Relaxed structures from a DFT study of an O vacancy near the interface of SiO2 on the polar faces of GaN

They can include metastable forms and reference structures, such as a clean host or a free molecule. Learned potentials proposed many of the starting structures, and made any amorphous part.

A periodic cell (Ga79H6N75O72Si33, charge +1, net moment 1 μB), relaxed in r2SCAN:
265
Lattice="11.4786 0 0 -0.4415 11.4701 0 0.483 -0.349 25.1699" pbc="T T T"
N 2.216 8.726 0.295
N 8.372 7.144 0.495
N 9.311 4.117 0.634
N 0.052 6.429 0.579
N 4.523 11.023 0.557
N 1.803 0.327 0.74
N 6.183 4.788 0.706
N 3.171 5.642 0.654
N 5.334 7.911 0.651
N 0.937 3.38 0.787
N 10.623 9.477 0.765
N 7.641 10.263 0.795
N 10.242 1.112 0.86
N 7.127 1.843 0.868
N 4.025 2.624 0.908
Ga 7.939 5.353 1.245
Ga 1.826 6.96 1.208
Ga 10.161 7.662 1.215
Ga 4.012 9.259 1.174
Ga 3.627 0.785 1.289
Ga 11.048 4.655 1.311
Ga 7.112 8.476 1.323
Ga 0.943 9.979 1.251
Ga 6.687 0.034 1.362
Ga 0.502 1.599 1.441
Ga 8.906 2.358 1.402
Ga 2.692 3.902 1.391
Ga 4.938 6.107 1.35
Ga 5.798 3.092 1.496
Ga 9.37 10.813 1.459
N 7.974 5.422 3.225
N 1.812 6.965 3.175
N 10.166 7.695 3.187
N 4.002 9.239 3.162
N 0.935 9.987 3.212
N 6.669 0.05 3.315
N 3.585 0.814 3.27
N 8.87 2.37 3.348
N 2.684 3.902 3.317
N 11.065 4.657 3.256
N 4.905 6.177 3.277
N 7.101 8.466 3.259
N 0.503 1.6 3.361
N 5.782 3.117 3.404
N 9.327 10.773 3.375
Ga 1.826 0.3 3.928
Ga 9.29 4.168 3.941
Ga 3.135 5.69 3.916
Ga 0.033 6.452 3.87
Ga 8.42 7.187 3.917
Ga 5.324 7.971 3.899
Ga 2.259 8.738 3.883
Ga 10.651 9.466 3.904
Ga 4.454 11.011 3.919
Ga 10.204 1.099 3.989
Ga 7.109 1.834 3.993
Ga 3.998 2.601 3.97
Ga 0.918 3.398 3.956
Ga 6.229 4.92 3.969
Ga 7.547 10.247 3.964
N 0.027 6.461 5.831
N 2.254 8.755 5.837
N 1.799 0.32 5.881
N 10.187 1.097 5.93
N 7.087 1.861 5.929
N 3.99 2.629 5.916
N 0.907 3.4 5.887
N 9.277 4.176 5.889
N 6.208 4.942 5.912
N 3.142 5.693 5.856
N 8.41 7.212 5.875
N 5.329 7.979 5.859
N 10.642 9.49 5.852
N 7.538 10.258 5.915
N 4.451 11.03 5.876
Ga 3.562 0.834 6.53
Ga 0.484 1.612 6.54
Ga 8.855 2.383 6.545
Ga 2.664 3.926 6.537
Ga 11.054 4.67 6.503
Ga 1.813 6.96 6.465
Ga 10.172 7.731 6.519
Ga 4.021 9.248 6.525
Ga 0.911 10.01 6.518
Ga 9.322 10.76 6.532
Ga 6.655 0.075 6.552
Ga 5.764 3.159 6.555
Ga 7.958 5.445 6.584
Ga 4.889 6.212 6.579
Ga 7.083 8.476 6.563
N 11.042 4.669 8.437
N 1.828 6.963 8.382
N 6.656 0.102 8.506
N 3.552 0.854 8.483
N 0.474 1.621 8.493
N 8.841 2.388 8.482
N 5.746 3.192 8.506
N 2.639 3.948 8.479
N 7.929 5.457 8.544
N 10.153 7.751 8.482
N 7.072 8.488 8.527
N 4.025 9.262 8.478
N 0.894 10.024 8.482
N 9.332 10.754 8.487
N 4.887 6.23 8.551
Ga 0.058 6.47 8.979
Ga 2.238 8.729 9.045
Ga 1.784 0.338 9.122
Ga 10.165 1.095 9.088
Ga 7.067 1.919 9.143
Ga 3.965 2.681 9.088
Ga 9.277 4.179 9.12
Ga 7.554 10.279 9.119
Ga 4.443 11.05 9.102
Ga 0.884 3.418 9.151
Ga 3.114 5.714 9.187
Ga 8.399 7.229 9.207
Ga 10.641 9.495 9.196
Ga 6.168 4.946 9.278
Ga 5.318 8.003 9.251
N 0.109 6.485 10.842
N 2.232 8.722 10.932
N 10.143 1.07 11.003
N 3.908 2.706 11.004
N 9.262 4.19 11.048
N 7.58 10.308 11.043
N 1.801 0.35 11.114
N 7.038 1.962 11.092
N 0.828 3.418 11.132
N 3.123 5.716 11.127
N 4.427 11.088 11.089
N 8.399 7.24 11.195
N 6.123 4.946 11.307
N 5.302 8.071 11.284
N 10.685 9.469 11.364
Ga 3.572 0.939 11.525
Ga 6.674 0.142 11.608
Ga 11.016 4.795 11.583
Ga 0.405 1.602 11.702
Ga 8.845 2.402 11.672
Ga 1.778 6.98 11.734
Ga 10.249 7.544 11.696
Ga 3.867 9.34 11.7
Ga 9.312 10.808 11.745
Ga 2.611 3.955 11.839
Ga 7.939 5.414 11.835
Ga 1.074 10.01 11.764
Ga 5.628 3.108 11.856
Ga 7.121 8.588 11.865
Ga 4.803 6.269 11.995
O 10.623 5.993 13.062
O 2.505 9.943 13.189
H 1.607 7.134 13.255
O 6.821 0.108 13.382
O 11.603 1.024 13.413
O 9.22 2.327 13.441
O 4.87 2.417 13.44
H 2.52 3.911 13.372
O 8.199 5.324 13.63
O 7.434 9.093 13.613
O 4.694 6.526 13.821
O 8.948 11.216 13.944
Si 10.184 1.261 14.157
Si 7.357 10.603 14.188
Si 9.628 5.605 14.304
Si 2.844 9.74 14.801
Si 4.992 2.712 15.035
O 4.199 10.583 14.976
O 6.109 3.9 15.103
O 3.115 8.197 15.138
O 10.207 4.383 15.171
Si 3.932 6.79 15.223
O 9.692 6.934 15.251
O 2.81 5.632 15.474
O 10.502 1.799 15.657
O 1.644 10.317 15.727
O 6.754 10.748 15.691
O 3.621 3.182 15.808
O 5.536 1.418 15.853
Si 5.679 -0.182 15.996
O 1.039 3.575 15.99
Si 10.928 3.309 16.138
O 7.512 5.988 16.178
Si 2.484 4.26 16.274
Si 6.876 4.486 16.381
Si 8.701 7.076 16.508
O 4.891 6.925 16.576
O 8.458 8.675 16.732
O 10.675 10.202 16.674
O 7.95 3.404 16.917
Si 0.78 9.998 17.081
O 5.751 4.665 17.545
Si 9.325 9.816 17.503
O 4.807 10.817 17.485
O 10.406 3.46 17.679
O 2.38 4.722 17.842
O 8.431 11.125 17.824
O 9.301 6.579 17.933
Si 5.415 6.201 17.951
Si 8.882 3.324 18.249
O 1.219 11.008 18.309
O 6.774 6.719 18.734
Si 5.273 -0.26 19.048
O 9.861 9.303 18.959
O 8.684 1.948 19.068
O 4.231 6.178 19.053
Si 8.27 6.151 19.118
Si 8.334 0.375 19.184
O 8.418 4.538 19.24
O 4.358 1.051 19.29
Si 3.08 5.054 19.259
O 6.772 0.155 19.424
O 3.69 3.645 19.711
Si 1.546 0.067 19.848
O 4.314 9.894 19.894
O 1.936 1.639 19.957
Si 3.492 2.118 20.143
O 2.18 8.278 20.384
Si 9.892 10.145 20.354
O 11.123 11.183 20.418
O 2.139 5.669 20.47
O 8.726 6.824 20.513
O 8.595 11.099 20.451
O 11.381 6.84 20.915
Si 3.101 9.542 20.898
O 2.127 10.82 20.892
Si 1.49 7.011 21.082
Si 9.932 7.366 21.417
O 9.976 8.981 21.477
O 4.001 2.155 21.669
O 5.395 -0.039 22.255
O 3.423 9.068 22.435
Si 4.81 1.354 22.779
O 1.527 7.34 22.85
O 9.724 6.731 22.924
O 4.929 4.445 23.418
O 11.014 4.409 23.418
O 5.739 8.874 23.409
O 2.315 4.877 23.517
O 1.059 1.024 23.626
O 5.957 2.131 23.632
O 9.688 2.109 23.576
O 8.306 4.316 23.55
O 6.947 6.487 23.622
Si 2.426 8.602 23.634
O 4.204 6.85 23.721
O 8.291 8.581 23.711
O 1.528 9.979 23.734
Ga 5.569 10.618 23.745
O 7.746 -0.301 23.772
O 3.644 0.803 23.845
O 9.865 10.56 23.806
Ga 6.566 3.897 23.939
Ga 0.725 5.653 23.874
Si 8.483 7.007 23.937
Si 9.713 3.652 23.982
Si 3.758 5.287 24.041
Si 2.232 0.087 24.143
Ga 10.796 0.803 24.06
Si 5.696 7.463 24.054
Si 8.387 10.096 24.2
H 1.445 2.963 24.934
H 11.022 9.289 24.925
H 7.577 1.455 25.012
H 4.627 2.306 25.065

A periodic cell (Ga79H6N75O72Si33, charge +1, net moment 1 μB), relaxed in r2SCAN:
265
Lattice="11.4786 0 0 -0.4415 11.4701 0 0.483 -0.349 25.1699" pbc="T T T"
N 2.234 8.725 0.296
N 8.39 7.147 0.493
N 9.338 4.12 0.621
N 3.194 5.645 0.646
N 0.077 6.43 0.578
N 5.351 7.922 0.642
N 4.545 11.029 0.55
N 1.825 0.329 0.743
N 6.206 4.794 0.702
N 0.964 3.382 0.781
N 10.645 9.479 0.761
N 7.665 10.276 0.795
N 10.269 1.114 0.851
N 7.153 1.85 0.859
N 4.05 2.626 0.905
Ga 7.965 5.354 1.245
Ga 1.851 6.961 1.215
Ga 10.185 7.663 1.218
Ga 4.036 9.268 1.182
Ga 3.652 0.789 1.297
Ga 11.075 4.655 1.314
Ga 4.962 6.114 1.35
Ga 7.132 8.485 1.323
Ga 0.965 9.979 1.258
Ga 6.708 0.043 1.364
Ga 0.527 1.604 1.446
Ga 8.932 2.361 1.399
Ga 2.72 3.905 1.394
Ga 5.823 3.097 1.494
Ga 9.397 10.816 1.463
N 8.009 5.423 3.216
N 1.848 6.967 3.174
N 10.204 7.695 3.185
N 4.036 9.242 3.161
N 0.972 9.986 3.21
N 6.7 0.052 3.308
N 3.62 0.815 3.269
N 8.905 2.373 3.34
N 2.719 3.906 3.315
N 11.101 4.66 3.251
N 4.938 6.181 3.273
N 7.135 8.469 3.251
N 0.539 1.602 3.359
N 5.814 3.12 3.398
N 9.366 10.774 3.372
Ga 1.863 0.298 3.931
Ga 9.328 4.173 3.938
Ga 3.169 5.693 3.923
Ga 0.072 6.452 3.879
Ga 8.456 7.189 3.914
Ga 5.36 7.974 3.904
Ga 2.296 8.738 3.89
Ga 10.691 9.467 3.91
Ga 4.488 11.013 3.928
Ga 10.24 1.103 3.991
Ga 7.142 1.836 3.987
Ga 4.032 2.603 3.976
Ga 0.954 3.401 3.958
Ga 6.265 4.922 3.966
Ga 7.582 10.25 3.958
N 0.083 6.458 5.836
N 2.304 8.755 5.835
N 1.846 0.313 5.876
N 10.232 1.103 5.926
N 7.124 1.86 5.914
N 4.028 2.628 5.917
N 0.951 3.401 5.883
N 9.326 4.186 5.878
N 6.256 4.939 5.902
N 3.183 5.694 5.858
N 8.458 7.213 5.864
N 5.377 7.981 5.857
N 10.696 9.488 5.851
N 7.585 10.262 5.897
N 4.495 11.027 5.878
Ga 3.605 0.829 6.541
Ga 0.541 1.611 6.531
Ga 8.888 2.394 6.523
Ga 2.705 3.928 6.546
Ga 11.103 4.669 6.514
Ga 1.866 6.972 6.489
Ga 10.222 7.726 6.518
Ga 4.065 9.245 6.543
Ga 0.97 10.005 6.536
Ga 9.368 10.757 6.52
Ga 6.703 0.072 6.552
Ga 5.806 3.157 6.553
Ga 8.004 5.448 6.582
Ga 4.936 6.209 6.573
Ga 7.136 8.483 6.556
N 8.869 2.41 8.446
N 1.896 6.985 8.408
N 6.717 0.095 8.497
N 3.599 0.844 8.489
N 0.543 1.619 8.477
N 5.792 3.184 8.497
N 2.679 3.948 8.486
N 11.099 4.662 8.45
N 7.983 5.459 8.54
N 4.943 6.219 8.528
N 10.217 7.738 8.467
N 7.149 8.501 8.508
N 4.088 9.252 8.486
N 0.973 10.016 8.496
N 9.393 10.756 8.464
Ga 10.209 1.122 8.998
Ga 0.127 6.469 8.986
Ga 1.834 0.328 9.148
Ga 7.11 1.908 9.138
Ga 4.01 2.674 9.08
Ga 9.326 4.179 9.123
Ga 2.321 8.742 9.142
Ga 7.623 10.288 9.133
Ga 4.504 11.038 9.118
Ga 0.933 3.402 9.173
Ga 3.175 5.715 9.189
Ga 8.459 7.234 9.196
Ga 5.402 7.99 9.232
Ga 10.709 9.486 9.176
Ga 6.218 4.94 9.264
N 10.169 1.143 10.877
N 0.196 6.475 10.85
N 3.945 2.697 10.989
N 7.08 1.95 11.086
N 9.316 4.187 11.06
N 3.193 5.704 11.122
N 2.349 8.754 11.051
N 7.688 10.337 11.073
N 4.504 11.089 11.072
N 1.835 0.34 11.171
N 0.863 3.377 11.187
N 8.479 7.237 11.181
N 5.464 8.009 11.198
N 10.75 9.453 11.238
N 6.183 4.922 11.286
Ga 3.637 0.919 11.511
Ga 6.736 0.133 11.642
Ga 11.076 4.797 11.588
Ga 10.322 7.556 11.639
Ga 9.486 10.866 11.631
Ga 0.383 1.531 11.688
Ga 8.877 2.397 11.658
Ga 5.669 3.097 11.824
Ga 2.669 3.945 11.84
Ga 7.986 5.422 11.807
Ga 1.873 6.983 11.768
Ga 1.087 9.977 11.846
Ga 7.218 8.598 11.867
Ga 4.088 9.286 11.851
Ga 4.888 6.272 11.957
O 10.667 5.991 13.061
O 11.05 0.413 13.172
H 1.675 6.984 13.288
O 6.778 0.06 13.424
O 4.872 2.404 13.403
H 2.572 3.912 13.375
O 9.097 2.163 13.451
O 8.213 5.346 13.613
O 7.461 9.081 13.639
O 1.512 9.91 13.636
O 4.756 6.491 13.8
Si 9.941 1.05 14.238
Si 9.649 5.606 14.269
Si 7.169 10.515 14.341
O 8.608 11.243 14.736
Si 2.541 9.678 14.821
O 3.671 10.833 14.905
Si 4.972 2.707 14.988
O 6.089 3.894 15.061
O 10.184 4.337 15.107
O 3.178 8.233 15.057
Si 3.969 6.814 15.164
O 9.723 6.907 15.262
O 10.725 1.762 15.49
O 2.827 5.678 15.45
O 6.23 10.423 15.68
O 5.479 1.398 15.813
O 3.613 3.202 15.779
Si 5.309 -0.207 15.925
Si 10.96 3.285 16.04
O 1.055 3.628 15.951
Si 2.501 4.307 16.234
O 7.506 5.981 16.16
O 1.664 9.941 16.243
Si 6.852 4.483 16.333
O 4.894 6.943 16.55
Si 8.691 7.066 16.475
O 8.423 8.674 16.671
O 10.546 10.327 16.668
O 7.928 3.389 16.84
Si 0.552 10.49 17.147
O 4.384 10.884 17.435
O 5.733 4.663 17.508
Si 9.154 9.868 17.46
O 10.39 3.354 17.579
O 8.2 11.123 17.73
O 2.376 4.753 17.81
Si 5.397 6.201 17.915
O 9.287 6.63 17.924
Si 8.864 3.298 18.159
O 0.959 11.151 18.507
O 6.757 6.705 18.704
O 9.81 9.449 18.901
Si 5.03 -0.178 18.974
O 8.61 1.936 18.994
O 4.219 6.189 19.03
Si 8.128 0.402 19.09
O 8.437 4.524 19.148
Si 8.25 6.135 19.078
O 6.55 0.261 19.247
Si 3.029 5.112 19.241
O 4.106 1.111 19.287
O 3.558 3.7 19.777
O 4.152 9.994 19.881
Si 1.347 0.184 20.106
O 1.774 1.734 20.179
Si 3.364 2.188 20.232
O 2.074 5.761 20.421
O 2.064 8.364 20.369
Si 9.701 10.198 20.355
O 8.36 11.089 20.353
O 8.677 6.77 20.495
O 11.35 -0.208 20.586
O 11.317 6.929 20.896
Si 2.995 9.598 20.922
O 1.98 10.858 21.003
Si 1.424 7.075 21.082
Si 9.848 7.375 21.402
O 9.774 8.993 21.419
O 3.999 2.183 21.701
O 5.405 -0.024 22.248
O 3.398 9.07 22.411
Si 4.824 1.364 22.791
O 1.511 7.351 22.838
O 9.69 6.746 22.905
O 11.018 4.438 23.391
O 4.952 4.468 23.405
O 5.72 8.882 23.385
O 8.322 4.314 23.54
O 2.335 4.882 23.498
O 1.08 1.006 23.602
O 5.972 2.144 23.629
O 9.731 2.118 23.553
O 6.943 6.492 23.619
Si 2.438 8.593 23.645
O 4.197 6.867 23.714
O 8.273 8.586 23.729
O 1.543 9.973 23.747
Ga 5.582 10.626 23.744
O 7.761 -0.299 23.757
O 3.661 0.797 23.847
O 9.875 10.56 23.782
Ga 6.582 3.913 23.944
Ga 0.748 5.645 23.883
Si 8.475 7.013 23.949
Si 9.734 3.659 23.972
Si 3.775 5.295 24.037
Si 5.696 7.477 24.049
Ga 10.818 0.801 24.061
Si 2.25 0.082 24.153
Si 8.4 10.104 24.206
H 1.475 2.964 24.93
H 11.048 9.289 24.922
H 7.601 1.463 25.004
H 4.651 2.308 25.063

A periodic cell (Ga79H6N75O72Si33, charge +1, net moment 1 μB), relaxed in r2SCAN:
265
Lattice="11.4786 0 0 -0.4415 11.4701 0 0.483 -0.349 25.1699" pbc="T T T"
N 2.289 8.836 0.415
N 8.439 7.203 0.5
N 4.576 11.113 0.598
N 9.368 4.181 0.683
N 6.235 4.877 0.734
N 3.206 5.724 0.705
N 0.104 6.477 0.709
N 5.39 8.007 0.676
N 1.871 0.453 0.822
N 0.994 3.461 0.834
N 10.695 9.56 0.804
N 7.702 10.351 0.825
N 10.297 1.183 0.888
N 7.183 1.921 0.884
N 4.096 2.717 0.961
Ga 10.238 7.734 1.247
Ga 4.055 9.344 1.214
Ga 3.699 0.88 1.349
Ga 8 5.427 1.262
Ga 1.868 7.055 1.262
Ga 7.177 8.547 1.322
Ga 1.015 10.081 1.303
Ga 6.742 0.112 1.383
Ga 8.962 2.429 1.426
Ga 2.746 3.988 1.432
Ga 11.107 4.732 1.357
Ga 4.982 6.195 1.365
Ga 0.547 1.696 1.487
Ga 5.866 3.181 1.517
Ga 9.438 10.883 1.482
N 8.044 5.489 3.246
N 1.883 7.04 3.239
N 10.235 7.77 3.231
N 4.075 9.312 3.209
N 6.736 0.114 3.337
N 3.661 0.883 3.323
N 11.132 4.716 3.309
N 4.971 6.249 3.302
N 7.173 8.531 3.269
N 1.006 10.063 3.263
N 0.568 1.67 3.405
N 8.937 2.431 3.375
N 5.854 3.184 3.429
N 2.75 3.971 3.361
N 9.402 10.839 3.402
Ga 3.201 5.764 3.94
Ga 0.104 6.516 3.895
Ga 8.491 7.254 3.927
Ga 5.397 8.043 3.914
Ga 2.332 8.81 3.921
Ga 10.727 9.534 3.936
Ga 1.895 0.369 3.956
Ga 10.273 1.163 4.015
Ga 7.177 1.895 4.002
Ga 4.069 2.673 3.994
Ga 0.983 3.466 3.989
Ga 9.36 4.233 3.955
Ga 6.301 4.99 3.972
Ga 7.621 10.309 3.963
Ga 4.528 11.073 3.953
N 1.881 0.37 5.91
N 7.163 1.905 5.937
N 4.065 2.683 5.943
N 0.983 3.451 5.92
N 9.358 4.234 5.905
N 6.292 4.992 5.918
N 3.215 5.754 5.885
N 0.114 6.512 5.867
N 8.493 7.266 5.889
N 5.412 8.04 5.886
N 2.337 8.819 5.882
N 10.735 9.547 5.889
N 7.624 10.313 5.917
N 4.532 11.079 5.916
N 10.273 1.153 5.961
Ga 3.638 0.882 6.545
Ga 8.928 2.442 6.53
Ga 5.846 3.205 6.545
Ga 2.738 3.984 6.544
Ga 11.134 4.721 6.521
Ga 1.894 7.029 6.495
Ga 10.258 7.78 6.526
Ga 9.403 10.809 6.537
Ga 6.744 0.118 6.559
Ga 0.581 1.661 6.557
Ga 8.042 5.498 6.581
Ga 4.971 6.261 6.56
Ga 7.176 8.536 6.558
Ga 4.099 9.3 6.563
Ga 1.003 10.069 6.564
N 1.92 7.034 8.425
N 6.756 0.123 8.517
N 3.632 0.888 8.5
N 0.597 1.654 8.518
N 8.913 2.439 8.46
N 5.835 3.213 8.495
N 2.709 3.998 8.486
N 11.13 4.702 8.467
N 8.025 5.494 8.548
N 4.98 6.258 8.526
N 10.253 7.784 8.482
N 7.189 8.543 8.525
N 4.116 9.3 8.542
N 1.006 10.077 8.545
N 9.425 10.798 8.49
Ga 10.258 1.159 9.011
Ga 0.15 6.508 8.989
Ga 7.156 1.933 9.121
Ga 4.04 2.715 9.05
Ga 9.363 4.206 9.123
Ga 2.323 8.782 9.137
Ga 4.537 11.118 9.112
Ga 1.897 0.38 9.214
Ga 0.969 3.448 9.17
Ga 6.257 4.97 9.224
Ga 3.205 5.759 9.164
Ga 8.502 7.269 9.186
Ga 5.453 8.012 9.191
Ga 10.737 9.53 9.195
Ga 7.664 10.326 9.159
N 10.226 1.171 10.893
N 3.978 2.747 10.938
N 0.219 6.509 10.857
N 7.119 1.941 11.073
N 9.348 4.192 11.068
N 3.219 5.754 11.09
N 2.363 8.79 11.096
N 7.731 10.353 11.111
N 4.528 11.139 11.099
N 0.897 3.421 11.199
N 6.211 4.942 11.242
N 8.503 7.256 11.168
N 5.481 8.037 11.216
N 10.784 9.474 11.241
N 1.919 0.389 11.287
Ga 4.125 9.327 11.457
Ga 11.099 4.83 11.59
Ga 6.79 0.146 11.69
Ga 3.739 1.034 11.718
Ga 0.432 1.569 11.677
Ga 8.913 2.401 11.662
Ga 5.714 3.107 11.705
Ga 10.342 7.585 11.65
Ga 9.529 10.891 11.673
Ga 2.713 3.988 11.781
Ga 8.009 5.438 11.76
Ga 1.887 6.984 11.776
Ga 4.909 6.255 11.931
Ga 7.267 8.603 11.876
Ga 1.082 10.02 11.916
O 10.634 6.028 13.051
O 10.928 0.284 13.194
O 4.881 2.035 13.196
H 2.726 3.931 13.308
H 1.679 6.92 13.287
O 6.631 -0.18 13.436
O 8.92 1.975 13.431
O 8.169 5.323 13.559
O 7.41 8.925 13.677
O 1.424 9.754 13.69
O 4.796 6.369 13.763
Si 9.802 0.908 14.248
Si 9.601 5.573 14.226
Si 7.062 10.341 14.391
Si 4.963 2.415 14.791
O 8.471 11.115 14.781
O 6.058 3.632 14.864
O 3.157 8.064 14.917
Si 2.394 9.476 14.919
O 10.117 4.235 14.952
O 3.521 10.644 14.966
Si 3.942 6.657 15.094
O 3.515 2.894 15.334
O 2.826 5.478 15.326
O 9.64 6.816 15.276
O 10.574 1.66 15.465
O 0.974 3.49 15.645
O 5.441 1.191 15.727
O 6.083 10.208 15.699
Si 10.885 3.192 15.908
Si 2.486 4.005 15.9
O 7.386 5.823 16.045
Si 4.74 11.076 15.96
Si 6.779 4.296 16.154
O 1.559 9.525 16.342
Si 8.532 6.931 16.429
O 4.81 6.789 16.501
O 7.897 3.27 16.701
O 8.2 8.515 16.654
O 10.469 9.936 16.761
O 5.619 4.437 17.29
Si 0.451 9.811 17.412
O 10.359 3.352 17.455
O 2.584 4.09 17.497
Si 8.993 9.674 17.459
O 4.229 10.814 17.475
O 8.065 10.969 17.669
Si 5.277 5.939 17.817
O 9.132 6.488 17.871
Si 8.831 3.199 18.031
O 0.862 10.848 18.553
O 6.599 6.433 18.664
O 8.607 1.815 18.822
Si 2.764 4.855 18.878
O 4.043 5.846 18.861
Si 4.87 -0.146 18.996
Si 7.993 0.335 18.981
Si 8.127 5.967 19.041
O 9.504 9.264 18.957
O 6.404 0.332 19.135
O 8.361 4.363 19.07
O 3.948 1.168 19.244
O 1.448 5.795 19.183
Si 0.986 7.241 19.673
O 2.924 3.687 19.954
O 4.034 10.073 19.98
Si 1.174 -0.072 20.117
O 2.214 8.159 20.082
O 1.631 1.46 20.288
Si 3.135 2.124 20.282
Si 9.44 10.128 20.348
O 8.13 11.056 20.304
O 8.572 6.632 20.437
O 10.684 11.144 20.529
O 11.191 7.139 20.635
Si 2.879 9.424 20.913
O 1.695 10.514 21.045
Si 9.711 7.366 21.308
O 9.463 8.956 21.439
O 3.987 2.194 21.639
O 5.299 0.011 22.342
O 3.216 8.847 22.381
Si 4.827 1.472 22.803
O 9.633 6.751 22.81
O 5.681 8.949 23.396
O 6.056 2.222 23.55
O 4.911 4.455 23.493
O 11.042 4.598 23.511
O 2.316 5.022 23.538
O 1.121 7.626 23.469
O 9.778 2.225 23.59
O 8.354 4.414 23.615
O 6.948 6.553 23.639
O 1.1 1.139 23.683
O 7.77 -0.263 23.772
O 4.248 6.896 23.786
O 8.293 8.624 23.801
Si 2.304 8.665 23.753
O 1.716 10.187 23.821
O 9.891 10.637 23.794
Ga 5.583 10.69 23.789
O 3.67 1.078 23.933
Ga 0.758 5.88 23.935
Si 8.499 7.038 23.942
Si 9.782 3.763 24.03
Ga 6.597 3.993 23.96
Ga 10.837 0.879 24.091
Si 3.763 5.36 24.082
Si 5.709 7.548 24.079
Si 2.31 0.269 24.236
Si 8.426 10.157 24.227
H 7.633 1.54 25.027
H 1.491 3.064 24.98
H 11.117 9.329 24.957
H 4.647 2.392 25.116
